Relaxed surfaces of Ga12O17 (C2/m)

Miller indices refer to the conventional cell with roughly a = 75.4 Å, b = 3.0 Å, c = 5.8 Å, beta = 93.0°. A slab's termination, or an adsorbate's site, needn't be the most stable one. Unless it was free, the lattice is the bulk crystal's, which may come from another functional.

A (100) slab with H2O added as an adsorbate (48 Ga, 2 H and 69 O atoms), relaxed in r2SCAN with the first 34 atoms held:
119
Lattice="-6.1261 0 0 -3.0631 -5.8011 0 0 0 49.5358" pbc="T T F"
O -6.13 -4.387 5.733
O -3.067 -4.389 5.733
O -6.13 -1.879 5.761
O -3.067 -1.878 5.761
Ga -7.661 -3.137 5.987
Ga -4.598 -3.137 5.987
Ga -6.13 -0.226 6.631
Ga -3.067 -0.226 6.631
O -4.599 -0.206 7.689
O -1.536 -0.206 7.688
O -7.662 -3.171 7.873
O -4.599 -3.17 7.873
Ga -6.13 -3.139 8.87
Ga -3.067 -3.139 8.87
O -6.13 -1.524 9.71
O -3.067 -1.524 9.71
Ga -4.599 -0.352 9.651
Ga -1.536 -0.35 9.65
O -6.129 -4.683 9.875
O -3.068 -4.683 9.875
O -4.598 -0.118 11.604
O -1.536 -0.119 11.605
Ga -6.13 -4.922 11.875
Ga -3.067 -4.922 11.874
Ga -6.13 -3.133 13.504
Ga -3.067 -3.132 13.504
O -4.599 -2.112 13.744
O -1.535 -2.113 13.744
O -6.13 -3.332 15.493
O -3.067 -3.332 15.493
Ga -4.598 -1.833 15.671
Ga -1.535 -1.833 15.671
O -6.13 -0.652 15.655
O -3.067 -0.652 15.655
Ga -6.13 -4.853 16.548
Ga -3.067 -4.853 16.548
O -7.662 -4.816 17.562
O -4.599 -4.816 17.563
O -4.599 -2.02 17.607
O -1.536 -2.02 17.607
Ga -6.131 -1.975 18.636
Ga -3.068 -1.975 18.636
Ga -7.663 -4.966 19.484
Ga -4.6 -4.966 19.484
O -6.131 -0.369 19.527
O -3.068 -0.369 19.527
O -6.131 -3.55 19.644
O -3.068 -3.55 19.644
O -7.663 -4.738 21.464
O -4.6 -4.738 21.464
Ga -6.132 -3.325 21.631
Ga -3.069 -3.325 21.631
O -4.601 -2.128 21.581
O -1.538 -2.128 21.581
Ga -4.601 -0.518 22.457
Ga -1.538 -0.518 22.457
O -6.133 -0.473 23.478
O -3.07 -0.473 23.478
O -6.133 -3.471 23.563
O -3.07 -3.471 23.563
Ga -7.664 -3.427 24.583
Ga -4.601 -3.427 24.583
Ga -6.133 -0.619 25.409
Ga -3.07 -0.619 25.409
O -4.602 -1.816 25.459
O -1.539 -1.816 25.459
O -7.665 -5.007 25.577
O -4.602 -5.007 25.577
O -6.134 -0.395 27.396
O -3.071 -0.395 27.396
O -6.135 -3.575 27.513
O -3.071 -3.575 27.513
Ga -7.666 -4.779 27.557
Ga -4.603 -4.779 27.556
Ga -6.135 -1.969 28.404
Ga -3.072 -1.969 28.404
O -4.603 -1.923 29.433
O -1.54 -1.924 29.433
O -7.667 -4.929 29.478
O -4.604 -4.929 29.478
Ga -6.135 -4.893 30.493
Ga -3.072 -4.892 30.493
O -6.135 -3.293 31.385
O -3.073 -3.293 31.386
Ga -4.604 -2.11 31.368
Ga -1.541 -2.111 31.368
O -6.137 -0.612 31.548
O -3.072 -0.612 31.549
O -4.605 -1.83 33.295
O -1.541 -1.834 33.296
Ga -6.137 -0.814 33.538
Ga -3.072 -0.817 33.539
Ga -6.137 -4.834 35.172
Ga -3.082 -4.826 35.166
O -7.669 -3.826 35.418
O -4.613 -3.808 35.409
O -6.128 -5.033 37.169
O -3.092 -5.024 37.16
Ga -7.671 -3.545 37.347
Ga -4.609 -3.525 37.339
O -6.154 -2.352 37.316
O -3.066 -2.36 37.298
Ga -3.049 -0.773 38.199
Ga -6.185 -0.746 38.203
O -4.618 -0.74 39.14
O -7.668 -3.67 39.302
O -4.598 -3.713 39.279
O -1.553 -0.746 39.277
Ga -6.128 -3.713 40.292
Ga -3.076 -3.645 40.36
Ga -4.598 -0.733 41.008
O -3.062 -5.314 41.202
O -3.109 -2 41.196
O -6.244 -5.234 41.322
Ga -1.668 -0.588 41.253
O -5.847 -2.212 41.356
H -6.409 -2.015 42.225
O -1.186 -1.191 42.974
H -1.902 -1.721 43.339

A (100) slab with H2O added as an adsorbate (48 Ga, 2 H and 69 O atoms), relaxed in r2SCAN with the first 34 atoms held:
119
Lattice="-6.1261 0 0 -3.0631 -5.8011 0 0 0 49.5358" pbc="T T F"
O -6.13 -4.387 5.733
O -3.067 -4.389 5.733
O -6.13 -1.879 5.761
O -3.067 -1.878 5.761
Ga -7.661 -3.137 5.987
Ga -4.598 -3.137 5.987
Ga -6.13 -0.226 6.631
Ga -3.067 -0.226 6.631
O -4.599 -0.206 7.689
O -1.536 -0.206 7.688
O -7.662 -3.171 7.873
O -4.599 -3.17 7.873
Ga -6.13 -3.139 8.87
Ga -3.067 -3.139 8.87
O -6.13 -1.524 9.71
O -3.067 -1.524 9.71
Ga -4.599 -0.352 9.651
Ga -1.536 -0.35 9.65
O -6.129 -4.683 9.875
O -3.068 -4.683 9.875
O -4.598 -0.118 11.604
O -1.536 -0.119 11.605
Ga -6.13 -4.922 11.875
Ga -3.067 -4.922 11.874
Ga -6.13 -3.133 13.504
Ga -3.067 -3.132 13.504
O -4.599 -2.112 13.744
O -1.535 -2.113 13.744
O -6.13 -3.332 15.493
O -3.067 -3.332 15.493
Ga -4.598 -1.833 15.671
Ga -1.535 -1.833 15.671
O -6.13 -0.652 15.655
O -3.067 -0.652 15.655
Ga -6.13 -4.853 16.548
Ga -3.067 -4.853 16.548
O -7.661 -4.817 17.563
O -4.598 -4.817 17.563
O -4.598 -2.022 17.607
O -1.535 -2.022 17.607
Ga -6.13 -1.977 18.636
Ga -3.067 -1.977 18.636
Ga -7.661 -4.968 19.484
Ga -4.598 -4.968 19.484
O -6.13 -0.371 19.527
O -3.067 -0.371 19.527
O -6.13 -3.551 19.644
O -3.067 -3.551 19.644
O -7.661 -4.741 21.463
O -4.598 -4.741 21.463
Ga -6.13 -3.327 21.631
Ga -3.067 -3.327 21.631
O -4.598 -2.13 21.581
O -1.535 -2.13 21.581
Ga -4.598 -0.52 22.457
Ga -1.535 -0.52 22.457
O -6.13 -0.476 23.477
O -3.067 -0.476 23.477
O -6.13 -3.475 23.562
O -3.067 -3.475 23.562
Ga -7.661 -3.431 24.583
Ga -4.598 -3.431 24.582
Ga -6.13 -0.623 25.409
Ga -3.067 -0.624 25.409
O -4.598 -1.82 25.458
O -1.535 -1.82 25.458
O -7.661 -5.011 25.576
O -4.598 -5.011 25.576
O -6.13 -0.399 27.395
O -3.067 -0.399 27.395
O -6.13 -3.58 27.513
O -3.067 -3.58 27.513
Ga -7.661 -4.783 27.556
Ga -4.598 -4.783 27.556
Ga -6.13 -1.974 28.403
Ga -3.066 -1.974 28.403
O -4.598 -1.929 29.432
O -1.535 -1.929 29.432
O -7.661 -4.935 29.477
O -4.598 -4.935 29.477
Ga -6.13 -4.899 30.492
Ga -3.067 -4.899 30.492
O -6.129 -3.3 31.385
O -3.066 -3.3 31.385
Ga -4.598 -2.118 31.368
Ga -1.535 -2.118 31.368
O -6.13 -0.618 31.548
O -3.066 -0.618 31.548
O -4.598 -1.838 33.294
O -1.535 -1.84 33.295
Ga -6.13 -0.821 33.538
Ga -3.066 -0.821 33.538
Ga -6.126 -4.834 35.168
Ga -3.068 -4.834 35.167
O -7.66 -3.837 35.431
O -4.597 -3.824 35.424
O -6.119 -5.056 37.166
O -3.076 -5.056 37.166
O -6.135 -2.4 37.32
O -3.059 -2.4 37.32
Ga -7.66 -3.581 37.373
Ga -4.597 -3.57 37.368
Ga -6.15 -0.793 38.184
Ga -3.044 -0.793 38.184
O -4.597 -0.768 39.147
O -1.534 -0.777 39.225
O -7.66 -3.72 39.33
O -4.597 -3.737 39.322
Ga -6.126 -3.702 40.375
Ga -3.069 -3.702 40.375
Ga -4.598 -0.788 41.015
Ga -1.534 -0.746 41.157
O -6.155 -5.328 41.294
O -3.039 -5.328 41.294
O -6.088 -2.076 41.288
O -3.107 -2.077 41.289
H -6.897 -1.735 43.21
H -2.302 -1.738 43.201
O -1.538 -1.14 43.255

A (100) slab with NH3 added as an adsorbate (48 Ga, 3 H, 1 N and 68 O atoms), relaxed in r2SCAN with the first 34 atoms held:
120
Lattice="-6.1261 0 0 -3.0631 -5.8011 0 0 0 49.5358" pbc="T T F"
O -6.13 -4.387 5.733
O -3.067 -4.389 5.733
O -6.13 -1.879 5.761
O -3.067 -1.878 5.761
Ga -7.661 -3.137 5.987
Ga -4.598 -3.137 5.987
Ga -6.13 -0.226 6.631
Ga -3.067 -0.226 6.631
O -4.599 -0.206 7.689
O -1.536 -0.206 7.688
O -7.662 -3.171 7.873
O -4.599 -3.17 7.873
Ga -6.13 -3.139 8.87
Ga -3.067 -3.139 8.87
O -6.13 -1.524 9.71
O -3.067 -1.524 9.71
Ga -4.599 -0.352 9.651
Ga -1.536 -0.35 9.65
O -6.129 -4.683 9.875
O -3.068 -4.683 9.875
O -4.598 -0.118 11.604
O -1.536 -0.119 11.605
Ga -6.13 -4.922 11.875
Ga -3.067 -4.922 11.874
Ga -6.13 -3.133 13.504
Ga -3.067 -3.132 13.504
O -4.599 -2.112 13.744
O -1.535 -2.113 13.744
O -6.13 -3.332 15.493
O -3.067 -3.332 15.493
Ga -4.598 -1.833 15.671
Ga -1.535 -1.833 15.671
O -6.13 -0.652 15.655
O -3.067 -0.652 15.655
Ga -6.13 -4.853 16.548
Ga -3.067 -4.853 16.548
O -7.662 -4.814 17.563
O -4.598 -4.814 17.563
O -4.599 -2.018 17.608
O -1.535 -2.019 17.608
Ga -6.13 -1.972 18.637
Ga -3.067 -1.972 18.637
Ga -7.662 -4.963 19.486
Ga -4.599 -4.963 19.486
O -6.13 -0.366 19.528
O -3.067 -0.366 19.528
O -6.13 -3.546 19.646
O -3.067 -3.546 19.646
O -7.662 -4.734 21.465
O -4.599 -4.734 21.465
Ga -6.13 -3.32 21.633
Ga -3.067 -3.32 21.633
O -4.599 -2.123 21.584
O -1.536 -2.123 21.584
Ga -4.599 -0.513 22.461
Ga -1.536 -0.513 22.461
O -6.131 -0.466 23.481
O -3.067 -0.466 23.481
O -6.13 -3.465 23.565
O -3.067 -3.465 23.565
Ga -7.662 -3.419 24.586
Ga -4.599 -3.419 24.586
Ga -6.131 -0.611 25.413
Ga -3.068 -0.611 25.413
O -4.599 -1.808 25.462
O -1.536 -1.808 25.462
O -7.662 -4.999 25.581
O -4.599 -4.999 25.581
O -6.131 -0.385 27.4
O -3.068 -0.385 27.4
O -6.131 -3.565 27.518
O -3.067 -3.566 27.518
Ga -7.662 -4.769 27.561
Ga -4.599 -4.769 27.561
Ga -6.131 -1.96 28.41
Ga -3.068 -1.96 28.409
O -4.599 -1.913 29.438
O -1.536 -1.913 29.438
O -7.662 -4.918 29.483
O -4.599 -4.918 29.482
Ga -6.13 -4.88 30.498
Ga -3.068 -4.88 30.498
O -6.131 -3.28 31.391
O -3.068 -3.281 31.391
Ga -4.599 -2.098 31.374
Ga -1.536 -2.099 31.375
O -6.132 -0.599 31.553
O -3.067 -0.599 31.553
O -4.599 -1.816 33.3
O -1.536 -1.819 33.302
Ga -6.131 -0.799 33.543
Ga -3.067 -0.799 33.543
Ga -6.127 -4.812 35.174
Ga -3.072 -4.812 35.174
O -7.663 -3.815 35.436
O -4.6 -3.799 35.427
O -6.118 -5.029 37.173
O -3.08 -5.029 37.173
O -6.139 -2.371 37.325
O -3.061 -2.371 37.325
Ga -7.663 -3.555 37.377
Ga -4.6 -3.542 37.373
Ga -6.156 -0.766 38.192
Ga -3.039 -0.766 38.193
O -4.598 -0.736 39.147
O -1.535 -0.745 39.246
O -7.665 -3.689 39.331
O -4.602 -3.706 39.325
Ga -6.131 -3.679 40.376
Ga -3.073 -3.682 40.376
Ga -4.599 -0.771 41.01
Ga -1.529 -0.778 41.187
O -6.167 -5.297 41.311
O -3.031 -5.298 41.312
O -6.09 -2.056 41.296
O -3.112 -2.059 41.294
N -1.578 -0.804 43.304
H -5.081 -5.746 43.607
H -2.147 -1.597 43.573
H -0.651 -0.883 43.699

A (100) slab with NH3 added as an adsorbate (48 Ga, 3 H, 1 N and 68 O atoms), relaxed in r2SCAN with the first 34 atoms held:
120
Lattice="-6.1261 0 0 -3.0631 -5.8011 0 0 0 49.5358" pbc="T T F"
O -6.13 -4.387 5.733
O -3.067 -4.389 5.733
O -6.13 -1.879 5.761
O -3.067 -1.878 5.761
Ga -7.661 -3.137 5.987
Ga -4.598 -3.137 5.987
Ga -6.13 -0.226 6.631
Ga -3.067 -0.226 6.631
O -4.599 -0.206 7.689
O -1.536 -0.206 7.688
O -7.662 -3.171 7.873
O -4.599 -3.17 7.873
Ga -6.13 -3.139 8.87
Ga -3.067 -3.139 8.87
O -6.13 -1.524 9.71
O -3.067 -1.524 9.71
Ga -4.599 -0.352 9.651
Ga -1.536 -0.35 9.65
O -6.129 -4.683 9.875
O -3.068 -4.683 9.875
O -4.598 -0.118 11.604
O -1.536 -0.119 11.605
Ga -6.13 -4.922 11.875
Ga -3.067 -4.922 11.874
Ga -6.13 -3.133 13.504
Ga -3.067 -3.132 13.504
O -4.599 -2.112 13.744
O -1.535 -2.113 13.744
O -6.13 -3.332 15.493
O -3.067 -3.332 15.493
Ga -4.598 -1.833 15.671
Ga -1.535 -1.833 15.671
O -6.13 -0.652 15.655
O -3.067 -0.652 15.655
Ga -6.13 -4.853 16.548
Ga -3.067 -4.853 16.548
O -7.661 -4.818 17.563
O -4.598 -4.818 17.563
O -4.598 -2.022 17.607
O -1.535 -2.022 17.607
Ga -6.13 -1.978 18.636
Ga -3.067 -1.978 18.636
Ga -7.661 -4.97 19.484
Ga -4.598 -4.97 19.484
O -6.13 -0.372 19.527
O -3.067 -0.372 19.527
O -6.13 -3.553 19.644
O -3.066 -3.553 19.644
O -7.661 -4.743 21.464
O -4.598 -4.743 21.464
Ga -6.129 -3.33 21.631
Ga -3.066 -3.33 21.631
O -4.598 -2.133 21.582
O -1.535 -2.133 21.582
Ga -4.598 -0.523 22.458
Ga -1.535 -0.523 22.458
O -6.129 -0.48 23.478
O -3.066 -0.48 23.478
O -6.129 -3.478 23.563
O -3.066 -3.478 23.563
Ga -7.661 -3.435 24.584
Ga -4.598 -3.435 24.584
Ga -6.129 -0.627 25.41
Ga -3.066 -0.628 25.41
O -4.598 -1.824 25.46
O -1.534 -1.824 25.46
O -7.661 -5.015 25.577
O -4.598 -5.015 25.577
O -6.129 -0.404 27.397
O -3.066 -0.404 27.397
O -6.129 -3.585 27.514
O -3.066 -3.585 27.514
Ga -7.661 -4.789 27.558
Ga -4.597 -4.789 27.557
Ga -6.129 -1.979 28.405
Ga -3.066 -1.979 28.405
O -4.597 -1.934 29.433
O -1.534 -1.935 29.433
O -7.66 -4.941 29.479
O -4.597 -4.941 29.479
Ga -6.129 -4.906 30.494
Ga -3.066 -4.906 30.494
O -6.128 -3.305 31.385
O -3.066 -3.305 31.385
Ga -4.597 -2.124 31.369
Ga -1.534 -2.124 31.369
O -6.13 -0.625 31.55
O -3.065 -0.625 31.55
O -4.597 -1.847 33.296
O -1.534 -1.85 33.297
Ga -6.129 -0.831 33.54
Ga -3.065 -0.831 33.54
Ga -6.124 -4.846 35.171
Ga -3.069 -4.846 35.171
O -7.66 -3.849 35.434
O -4.597 -3.832 35.426
O -6.114 -5.069 37.168
O -3.078 -5.069 37.168
O -6.135 -2.41 37.324
O -3.057 -2.41 37.324
Ga -7.659 -3.592 37.374
Ga -4.596 -3.58 37.371
Ga -6.155 -0.804 38.19
Ga -3.038 -0.804 38.189
O -4.597 -0.775 39.143
O -1.534 -0.783 39.242
O -4.595 -3.752 39.324
O -7.658 -3.734 39.326
Ga -6.126 -3.721 40.373
Ga -3.064 -3.719 40.373
Ga -4.597 -0.809 41.006
Ga -1.54 -0.814 41.184
O -6.167 -5.335 41.313
O -3.024 -5.333 41.311
O -6.088 -2.093 41.284
O -3.105 -2.092 41.285
N -1.493 -0.825 43.293
H -1.028 -1.674 43.585
H -0.946 -0.018 43.567
H -2.422 -0.772 43.688

A (100) slab (48 Ga and 68 O atoms), relaxed in r2SCAN with the first 34 atoms held:
116
Lattice="-6.1261 0 0 -3.0631 -5.8011 0 0 0 49.5358" pbc="T T F"
O -6.13 -4.387 5.733
O -3.067 -4.389 5.733
O -6.13 -1.879 5.761
O -3.067 -1.878 5.761
Ga -7.661 -3.137 5.987
Ga -4.598 -3.137 5.987
Ga -6.13 -0.226 6.631
Ga -3.067 -0.226 6.631
O -4.599 -0.206 7.689
O -1.536 -0.206 7.688
O -7.662 -3.171 7.873
O -4.599 -3.17 7.873
Ga -6.13 -3.139 8.87
Ga -3.067 -3.139 8.87
O -6.13 -1.524 9.71
O -3.067 -1.524 9.71
Ga -4.599 -0.352 9.651
Ga -1.536 -0.35 9.65
O -6.129 -4.683 9.875
O -3.068 -4.683 9.875
O -4.598 -0.118 11.604
O -1.536 -0.119 11.605
Ga -6.13 -4.922 11.875
Ga -3.067 -4.922 11.874
Ga -6.13 -3.133 13.504
Ga -3.067 -3.132 13.504
O -4.599 -2.112 13.744
O -1.535 -2.113 13.744
O -6.13 -3.332 15.493
O -3.067 -3.332 15.493
Ga -4.598 -1.833 15.671
Ga -1.535 -1.833 15.671
O -6.13 -0.652 15.655
O -3.067 -0.652 15.655
Ga -6.13 -4.853 16.547
Ga -3.067 -4.853 16.547
O -7.661 -4.817 17.562
O -4.598 -4.817 17.562
O -4.598 -2.022 17.607
O -1.535 -2.022 17.607
Ga -6.13 -1.977 18.635
Ga -3.067 -1.977 18.636
Ga -7.661 -4.969 19.483
Ga -4.598 -4.969 19.483
O -6.13 -0.371 19.526
O -3.067 -0.371 19.526
O -6.13 -3.552 19.643
O -3.067 -3.552 19.643
O -7.661 -4.742 21.462
O -4.598 -4.742 21.462
Ga -6.13 -3.328 21.63
Ga -3.067 -3.328 21.63
O -4.598 -2.131 21.58
O -1.535 -2.131 21.58
Ga -4.598 -0.521 22.455
Ga -1.535 -0.521 22.455
O -6.13 -0.477 23.476
O -3.067 -0.477 23.476
O -6.13 -3.476 23.561
O -3.067 -3.476 23.561
Ga -7.661 -3.432 24.581
Ga -4.598 -3.432 24.581
Ga -6.13 -0.625 25.407
Ga -3.067 -0.625 25.407
O -4.598 -1.822 25.457
O -1.535 -1.822 25.457
O -7.661 -5.013 25.575
O -4.598 -5.013 25.575
O -6.13 -0.401 27.394
O -3.067 -0.401 27.394
O -6.13 -3.582 27.51
O -3.067 -3.582 27.51
Ga -7.661 -4.785 27.554
Ga -4.598 -4.785 27.554
Ga -6.13 -1.976 28.401
Ga -3.067 -1.976 28.401
O -4.598 -1.931 29.429
O -1.535 -1.931 29.429
O -7.661 -4.937 29.475
O -4.598 -4.937 29.475
Ga -6.13 -4.902 30.49
Ga -3.067 -4.902 30.49
O -6.13 -3.301 31.38
O -3.067 -3.301 31.38
Ga -4.598 -2.119 31.365
Ga -1.535 -2.119 31.365
O -6.13 -0.622 31.544
O -3.067 -0.622 31.544
O -4.598 -1.842 33.295
O -1.535 -1.842 33.295
Ga -6.13 -0.821 33.534
Ga -3.067 -0.821 33.534
Ga -6.131 -4.844 35.175
Ga -3.068 -4.844 35.175
O -7.663 -3.847 35.443
O -4.6 -3.846 35.441
O -6.131 -5.08 37.174
O -3.069 -5.08 37.174
O -6.131 -2.439 37.339
O -3.068 -2.439 37.339
Ga -7.663 -3.611 37.397
Ga -4.6 -3.612 37.397
Ga -6.131 -0.823 38.179
Ga -3.068 -0.823 38.179
O -4.6 -0.794 39.176
O -1.537 -0.795 39.176
O -7.663 -3.761 39.36
O -4.6 -3.756 39.36
Ga -6.131 -3.738 40.417
Ga -3.068 -3.738 40.417
Ga -4.6 -0.827 41.062
Ga -1.537 -0.827 41.062
O -6.131 -5.377 41.316
O -3.068 -5.378 41.316
O -6.132 -2.086 41.288
O -3.068 -2.086 41.288
